Relaxed structures from a DFT study of a 4-layer stack of H-MoTe2 in AbA BaB AcA CaC stacking; sites lettered from the bottom, anions in capitals

They can include metastable forms, forms that only their symmetry keeps from distorting, and reference structures, such as a clean host or a free molecule. Many lattices were held, and may come from another functional.

A free-standing sheet (4 Mo and 8 Te atoms), relaxed in r2SCAN+rVV10:
12
Lattice="3.0624 -1.7681 0 3.0624 1.7681 0 0 0 38" pbc="T T F"
Te 0 0 6.492
Mo 2.042 0 8.29
Te 0 0 10.09
Te 2.042 0 13.619
Mo 0 0 15.418
Te 2.042 0 17.217
Te 0 0 20.784
Mo 4.083 0 22.581
Te 0 0 24.382
Te 4.083 0 27.91
Mo 0 0 29.71
Te 4.083 0 31.507

A free-standing sheet (4 Mo and 8 Te atoms), relaxed in rev-vdW-DF2:
12
Lattice="3.0509 -1.7614 0 3.0509 1.7614 0 0 0 39" pbc="T T F"
Te 0 0 7.101
Mo 2.034 0 8.916
Te 0 0 10.735
Te 2.034 0 14.14
Mo 0 0 15.958
Te 2.034 0 17.777
Te 0 0 21.225
Mo 4.068 0 23.041
Te 0 0 24.861
Te 4.068 0 28.264
Mo 0 0 30.084
Te 4.068 0 31.898

A free-standing sheet (4 Mo and 8 Te atoms), relaxed in optB86b-vdW:
12
Lattice="3.047 -1.7592 0 3.047 1.7592 0 0 0 39" pbc="T T F"
Te 0 0 7.092
Mo 2.031 0 8.908
Te 0 0 10.728
Te 2.031 0 14.136
Mo 0 0 15.955
Te 2.031 0 17.774
Te 0 0 21.228
Mo 4.063 0 23.045
Te 0 0 24.865
Te 4.063 0 28.271
Mo 0 0 30.091
Te 4.063 0 31.907

A free-standing sheet (4 Mo and 8 Te atoms), relaxed in LDA:
12
Lattice="3.0005 -1.7324 0 3.0005 1.7324 0 0 0 39" pbc="T T F"
Te 0 0 7.333
Mo 2 0 9.133
Te 0 0 10.938
Te 2 0 14.222
Mo 0 0 16.025
Te 2 0 17.829
Te 0 0 21.173
Mo 4.001 0 22.973
Te 0 0 24.779
Te 4.001 0 28.061
Mo 0 0 29.866
Te 4.001 0 31.666
